Relaxed structures from a DFT study of cyclo[C(CH(CH3)2)CH(O)CHC(CH3)CHCH] adsorbed on Ru(0001)

They can include metastable forms and reference structures, such as a clean host or a free molecule. Learned potentials proposed many of the starting structures, and made any amorphous part.

A slab (C10H14ORu100), relaxed in rev-vdW-DF2 with the first 50 atoms held:
125
Lattice="13.5531 0 0 -6.7765 11.7373 0 0 0 25" pbc="T T F"
Ru 0 1.565 6
Ru 2.711 1.565 6
Ru 5.421 1.565 6
Ru 8.132 1.565 6
Ru 10.842 1.565 6
Ru -1.355 3.912 6
Ru 1.355 3.912 6
Ru 4.066 3.912 6
Ru 6.777 3.912 6
Ru 9.487 3.912 6
Ru -2.711 6.26 6
Ru 0 6.26 6
Ru 2.711 6.26 6
Ru 5.421 6.26 6
Ru 8.132 6.26 6
Ru -4.066 8.607 6
Ru -1.355 8.607 6
Ru 1.355 8.607 6
Ru 4.066 8.607 6
Ru 6.776 8.607 6
Ru -5.421 10.955 6
Ru -2.711 10.955 6
Ru 0 10.955 6
Ru 2.711 10.955 6
Ru 5.421 10.955 6
Ru 1.355 0.782 8.138
Ru 4.066 0.782 8.138
Ru 6.777 0.782 8.138
Ru 9.487 0.782 8.138
Ru 12.198 0.782 8.138
Ru 0 3.13 8.138
Ru 2.711 3.13 8.138
Ru 5.421 3.13 8.138
Ru 8.132 3.13 8.138
Ru 10.843 3.13 8.138
Ru -1.355 5.477 8.138
Ru 1.355 5.477 8.138
Ru 4.066 5.477 8.138
Ru 6.777 5.477 8.138
Ru 9.487 5.477 8.138
Ru -2.711 7.825 8.138
Ru 0 7.825 8.138
Ru 2.711 7.825 8.138
Ru 5.421 7.825 8.138
Ru 8.132 7.825 8.138
Ru -4.066 10.172 8.138
Ru -1.355 10.172 8.138
Ru 1.355 10.172 8.138
Ru 4.066 10.172 8.138
Ru 6.777 10.172 8.138
Ru 0.001 1.565 10.273
Ru 2.71 1.565 10.269
Ru 5.422 1.564 10.276
Ru 8.133 1.55 10.263
Ru 10.84 1.566 10.277
Ru -1.353 3.911 10.275
Ru 1.353 3.911 10.279
Ru 4.065 3.917 10.269
Ru 6.778 3.914 10.255
Ru 9.482 3.919 10.292
Ru -2.711 6.258 10.27
Ru 0 6.256 10.279
Ru 2.704 6.262 10.286
Ru 5.408 6.266 10.258
Ru 8.136 6.258 10.283
Ru -4.063 8.611 10.274
Ru -1.357 8.609 10.283
Ru 1.359 8.608 10.274
Ru 4.068 8.61 10.28
Ru 6.773 8.611 10.275
Ru 0 10.947 10.284
Ru -5.425 10.956 10.268
Ru -2.714 10.957 10.276
Ru 2.712 10.954 10.271
Ru 5.426 10.957 10.274
Ru 1.358 0.782 12.342
Ru 4.024 0.769 12.327
Ru 9.527 0.755 12.325
Ru 12.196 0.787 12.342
Ru 0.009 3.124 12.345
Ru 2.683 3.123 12.331
Ru 5.419 3.124 12.346
Ru 10.874 3.11 12.332
Ru -1.332 5.481 12.334
Ru 1.349 5.473 12.344
Ru 4.029 5.504 12.342
Ru -2.679 7.843 12.329
Ru 0.004 7.825 12.337
Ru 2.71 7.827 12.342
Ru 5.396 7.863 12.338
Ru 8.128 7.859 12.333
Ru -4.052 10.193 12.335
Ru -1.374 10.154 12.337
Ru 1.371 10.15 12.334
Ru 4.066 10.181 12.342
Ru 6.771 10.19 12.332
Ru 6.782 0.735 12.362
Ru 8.153 3.116 12.383
Ru 6.756 5.521 12.391
Ru 9.48 5.477 12.391
H 6.424 0.453 14.296
C 5.738 4.76 14.366
O 9.371 5.465 14.358
H 8.37 8.045 14.365
C 6.993 2.623 14.544
C 5.718 3.308 14.47
C 6.923 5.57 14.548
C 8.21 3.37 14.551
H 4.773 5.257 14.586
H 5.868 7.435 14.69
H 9.092 2.837 14.929
C 8.226 4.846 14.921
C 7.004 1.181 14.962
H 4.856 2.845 14.962
H 8.016 0.79 15.112
C 6.67 6.903 15.266
C 7.878 7.824 15.349
H 7.597 8.802 15.766
H 6.426 1.063 15.898
H 8.689 7.385 15.95
H 8.366 4.92 16.027
H 5.184 6.093 16.668
C 6.117 6.673 16.685
H 5.91 7.635 17.175
H 6.847 6.13 17.307

A slab (C10H14ORu100), relaxed in rev-vdW-DF2 with the first 50 atoms held:
125
Lattice="13.5531 0 0 -6.7765 11.7373 0 0 0 25" pbc="T T F"
Ru 0 1.565 6
Ru 2.711 1.565 6
Ru 5.421 1.565 6
Ru 8.132 1.565 6
Ru 10.842 1.565 6
Ru -1.355 3.912 6
Ru 1.355 3.912 6
Ru 4.066 3.912 6
Ru 6.777 3.912 6
Ru 9.487 3.912 6
Ru -2.711 6.26 6
Ru 0 6.26 6
Ru 2.711 6.26 6
Ru 5.421 6.26 6
Ru 8.132 6.26 6
Ru -4.066 8.607 6
Ru -1.355 8.607 6
Ru 1.355 8.607 6
Ru 4.066 8.607 6
Ru 6.776 8.607 6
Ru -5.421 10.955 6
Ru -2.711 10.955 6
Ru 0 10.955 6
Ru 2.711 10.955 6
Ru 5.421 10.955 6
Ru 1.355 0.782 8.138
Ru 4.066 0.782 8.138
Ru 6.777 0.782 8.138
Ru 9.487 0.782 8.138
Ru 12.198 0.782 8.138
Ru 0 3.13 8.138
Ru 2.711 3.13 8.138
Ru 5.421 3.13 8.138
Ru 8.132 3.13 8.138
Ru 10.843 3.13 8.138
Ru -1.355 5.477 8.138
Ru 1.355 5.477 8.138
Ru 4.066 5.477 8.138
Ru 6.777 5.477 8.138
Ru 9.487 5.477 8.138
Ru -2.711 7.825 8.138
Ru 0 7.825 8.138
Ru 2.711 7.825 8.138
Ru 5.421 7.825 8.138
Ru 8.132 7.825 8.138
Ru -4.066 10.172 8.138
Ru -1.355 10.172 8.138
Ru 1.355 10.172 8.138
Ru 4.066 10.172 8.138
Ru 6.777 10.172 8.138
Ru -0.002 1.568 10.275
Ru 2.713 1.568 10.278
Ru 5.417 1.571 10.275
Ru 8.129 1.567 10.278
Ru 10.841 1.57 10.273
Ru -1.358 3.907 10.275
Ru 1.356 3.911 10.282
Ru 4.069 3.914 10.28
Ru 6.775 3.915 10.273
Ru 9.483 3.918 10.27
Ru 0 6.25 10.264
Ru -2.715 6.262 10.275
Ru 2.706 6.266 10.279
Ru 5.42 6.266 10.27
Ru 8.132 6.257 10.273
Ru -4.066 8.606 10.284
Ru -1.356 8.614 10.277
Ru 1.353 8.603 10.259
Ru 4.068 8.607 10.277
Ru 6.775 8.606 10.277
Ru -0.005 10.948 10.282
Ru -5.421 10.951 10.282
Ru -2.716 10.957 10.268
Ru 2.723 10.964 10.258
Ru 5.429 10.958 10.283
Ru 1.355 0.783 12.338
Ru 4.044 0.805 12.332
Ru 6.778 0.815 12.329
Ru 9.494 0.831 12.322
Ru 12.207 0.804 12.334
Ru 0.004 3.118 12.337
Ru 2.716 3.131 12.343
Ru 5.423 3.143 12.345
Ru 8.133 3.133 12.341
Ru 10.833 3.119 12.335
Ru -1.373 5.437 12.33
Ru 1.355 5.436 12.334
Ru 4.083 5.461 12.335
Ru 6.773 5.48 12.344
Ru 9.465 5.475 12.334
Ru -2.739 7.816 12.343
Ru 5.458 7.798 12.333
Ru 8.115 7.822 12.344
Ru -4.093 10.181 12.334
Ru 1.36 10.197 12.335
Ru 6.804 10.168 12.338
Ru -0.011 7.796 12.419
Ru 2.706 7.817 12.381
Ru -1.349 10.186 12.373
Ru 4.102 10.202 12.362
O -1.188 10.294 14.341
H 4.151 10.687 14.283
H -1.125 5.38 14.428
H -2.414 7.685 14.386
C 0.922 7.282 14.489
C 2.265 7.855 14.531
C 2.406 9.282 14.543
C 1.235 10.125 14.477
C -0.273 8.065 14.596
H 0.874 6.207 14.714
C -0.115 9.556 14.9
H 1.386 11.139 14.871
H 3.053 7.253 14.994
C 3.723 9.867 14.961
C -1.579 7.453 15.126
H 4.497 9.106 15.115
C -1.546 5.942 15.302
H -2.553 5.544 15.48
H 3.597 10.459 15.886
H -0.198 9.696 16.003
H -0.898 5.657 16.149
H -2.308 9.164 16.29
C -2.087 8.098 16.427
H -3.011 7.593 16.744
H -1.343 7.984 17.233

A slab (C10H14ORu100), relaxed in rev-vdW-DF2 with the first 50 atoms held:
125
Lattice="13.5531 0 0 -6.7765 11.7373 0 0 0 25" pbc="T T F"
Ru 0 1.565 6
Ru 2.711 1.565 6
Ru 5.421 1.565 6
Ru 8.132 1.565 6
Ru 10.842 1.565 6
Ru -1.355 3.912 6
Ru 1.355 3.912 6
Ru 4.066 3.912 6
Ru 6.777 3.912 6
Ru 9.487 3.912 6
Ru -2.711 6.26 6
Ru 0 6.26 6
Ru 2.711 6.26 6
Ru 5.421 6.26 6
Ru 8.132 6.26 6
Ru -4.066 8.607 6
Ru -1.355 8.607 6
Ru 1.355 8.607 6
Ru 4.066 8.607 6
Ru 6.776 8.607 6
Ru -5.421 10.955 6
Ru -2.711 10.955 6
Ru 0 10.955 6
Ru 2.711 10.955 6
Ru 5.421 10.955 6
Ru 1.355 0.782 8.138
Ru 4.066 0.782 8.138
Ru 6.777 0.782 8.138
Ru 9.487 0.782 8.138
Ru 12.198 0.782 8.138
Ru 0 3.13 8.138
Ru 2.711 3.13 8.138
Ru 5.421 3.13 8.138
Ru 8.132 3.13 8.138
Ru 10.843 3.13 8.138
Ru -1.355 5.477 8.138
Ru 1.355 5.477 8.138
Ru 4.066 5.477 8.138
Ru 6.777 5.477 8.138
Ru 9.487 5.477 8.138
Ru -2.711 7.825 8.138
Ru 0 7.825 8.138
Ru 2.711 7.825 8.138
Ru 5.421 7.825 8.138
Ru 8.132 7.825 8.138
Ru -4.066 10.172 8.138
Ru -1.355 10.172 8.138
Ru 1.355 10.172 8.138
Ru 4.066 10.172 8.138
Ru 6.777 10.172 8.138
Ru -0.002 1.568 10.288
Ru 2.713 1.567 10.275
Ru 5.42 1.562 10.276
Ru 8.13 1.566 10.278
Ru 10.844 1.564 10.259
Ru -1.354 3.904 10.287
Ru 1.354 3.913 10.268
Ru 4.063 3.909 10.281
Ru 6.766 3.917 10.28
Ru 9.473 3.923 10.261
Ru -2.712 6.258 10.277
Ru -0.002 6.263 10.275
Ru 2.706 6.263 10.279
Ru 5.422 6.265 10.274
Ru 8.131 6.266 10.272
Ru -4.064 8.613 10.269
Ru -1.354 8.609 10.272
Ru 1.351 8.607 10.279
Ru 4.063 8.606 10.283
Ru 6.778 8.601 10.275
Ru 5.417 10.947 10.27
Ru -5.42 10.955 10.282
Ru -2.715 10.951 10.269
Ru -0.001 10.959 10.268
Ru 2.714 10.954 10.271
Ru 1.389 0.773 12.343
Ru 4.092 0.783 12.338
Ru 6.743 0.754 12.328
Ru 9.481 0.786 12.349
Ru 2.74 3.144 12.328
Ru 5.391 3.128 12.336
Ru -1.36 5.513 12.33
Ru 1.373 5.494 12.332
Ru 4.067 5.479 12.336
Ru 6.762 5.501 12.332
Ru 9.479 5.526 12.323
Ru -2.709 7.824 12.34
Ru 0 7.836 12.343
Ru 2.704 7.824 12.343
Ru 5.417 7.813 12.335
Ru 8.145 7.81 12.335
Ru 4.06 10.13 12.338
Ru 6.792 10.13 12.346
Ru -4.04 10.159 12.329
Ru -1.356 10.174 12.341
Ru 1.336 10.153 12.332
Ru 12.226 0.739 12.429
Ru -0.009 3.13 12.381
Ru 8.09 3.157 12.361
Ru 10.836 3.16 12.371
H 7.637 3 14.274
O -0.105 3.132 14.348
C 11.077 0.295 14.415
H 1.728 0.515 14.407
H 7.203 10.116 14.367
C 9.797 0.988 14.475
C 9.812 2.435 14.531
C 11.057 3.136 14.533
C 12.362 0.931 14.605
H 4.234 10.956 14.646
C -1.203 2.439 14.921
C 8.558 3.146 14.942
H 11.018 4.169 14.902
H 8.968 0.466 14.963
H 8.709 4.22 15.098
H 5.699 9.891 15.346
C 6.666 10.405 15.315
C 1.252 0.746 15.402
C 13.388 0.182 15.476
H 1.303 1.831 15.539
H 8.165 2.695 15.872
H -1.075 2.55 16.026
H 1.911 0.242 16.128
H 7.307 9.961 16.094
H 13.035 0.373 16.515

A slab (C10H14ORu100), relaxed in rev-vdW-DF2 with the first 50 atoms held:
125
Lattice="13.5531 0 0 -6.7765 11.7373 0 0 0 25" pbc="T T F"
Ru 0 1.565 6
Ru 2.711 1.565 6
Ru 5.421 1.565 6
Ru 8.132 1.565 6
Ru 10.842 1.565 6
Ru -1.355 3.912 6
Ru 1.355 3.912 6
Ru 4.066 3.912 6
Ru 6.777 3.912 6
Ru 9.487 3.912 6
Ru -2.711 6.26 6
Ru 0 6.26 6
Ru 2.711 6.26 6
Ru 5.421 6.26 6
Ru 8.132 6.26 6
Ru -4.066 8.607 6
Ru -1.355 8.607 6
Ru 1.355 8.607 6
Ru 4.066 8.607 6
Ru 6.776 8.607 6
Ru -5.421 10.955 6
Ru -2.711 10.955 6
Ru 0 10.955 6
Ru 2.711 10.955 6
Ru 5.421 10.955 6
Ru 1.355 0.782 8.138
Ru 4.066 0.782 8.138
Ru 6.777 0.782 8.138
Ru 9.487 0.782 8.138
Ru 12.198 0.782 8.138
Ru 0 3.13 8.138
Ru 2.711 3.13 8.138
Ru 5.421 3.13 8.138
Ru 8.132 3.13 8.138
Ru 10.843 3.13 8.138
Ru -1.355 5.477 8.138
Ru 1.355 5.477 8.138
Ru 4.066 5.477 8.138
Ru 6.777 5.477 8.138
Ru 9.487 5.477 8.138
Ru -2.711 7.825 8.138
Ru 0 7.825 8.138
Ru 2.711 7.825 8.138
Ru 5.421 7.825 8.138
Ru 8.132 7.825 8.138
Ru -4.066 10.172 8.138
Ru -1.355 10.172 8.138
Ru 1.355 10.172 8.138
Ru 4.066 10.172 8.138
Ru 6.777 10.172 8.138
Ru 0.001 1.567 10.257
Ru 2.694 1.56 10.273
Ru 5.423 1.562 10.278
Ru 8.133 1.561 10.275
Ru 10.834 1.573 10.266
Ru -1.355 3.908 10.285
Ru 1.344 3.908 10.269
Ru 4.063 3.909 10.28
Ru 6.778 3.909 10.277
Ru 9.482 3.916 10.276
Ru -2.708 6.261 10.279
Ru 0.002 6.261 10.273
Ru 2.708 6.258 10.274
Ru 5.42 6.262 10.279
Ru 8.133 6.261 10.273
Ru -4.062 8.596 10.276
Ru -1.355 8.61 10.268
Ru 1.356 8.614 10.271
Ru 4.065 8.606 10.272
Ru 6.778 8.606 10.287
Ru -5.422 10.961 10.267
Ru -2.713 10.955 10.28
Ru 0.002 10.953 10.274
Ru 2.706 10.954 10.27
Ru 5.409 10.958 10.271
Ru 4.094 0.769 12.324
Ru 6.788 0.782 12.344
Ru 9.509 0.783 12.333
Ru 12.182 0.756 12.34
Ru 5.457 3.132 12.33
Ru 8.133 3.123 12.343
Ru 10.806 3.139 12.331
Ru -1.384 5.497 12.33
Ru 1.361 5.511 12.324
Ru 4.095 5.496 12.329
Ru 6.778 5.475 12.338
Ru 9.485 5.476 12.34
Ru -2.697 7.822 12.341
Ru -0.002 7.839 12.331
Ru 2.713 7.825 12.336
Ru 5.418 7.828 12.339
Ru 8.133 7.798 12.333
Ru -4.028 10.132 12.337
Ru 4.033 10.148 12.332
Ru -1.347 10.171 12.338
Ru 1.36 10.171 12.343
Ru 6.76 10.161 12.333
Ru 2.734 3.164 12.429
Ru 1.42 0.726 12.477
Ru -0.044 3.193 12.483
O -0.108 0.217 13.918
H -4.62 9.978 14.392
C 2.708 2.418 14.52
C 2.062 3.686 14.524
C 1.97 1.147 14.588
C -0.163 2.557 14.586
C 0.596 3.77 14.582
C 0.472 1.219 14.857
H 3.747 2.389 14.864
H 2.621 4.547 14.903
H 0.521 5.927 14.938
H 3.767 0.066 15.015
H -1.185 2.639 14.974
H -1.065 5.112 15.027
C 0.011 4.999 15.246
C 2.737 0.109 15.43
C -4.6 10.431 15.415
H -5.642 10.385 15.768
H 0.19 0.865 15.87
H -3.985 9.759 16.031
H 0.123 4.902 16.342
C 2.843 0.593 16.89
H 3.295 1.592 16.96
H 1.851 0.633 17.368
H -3.314 11.635 17.475
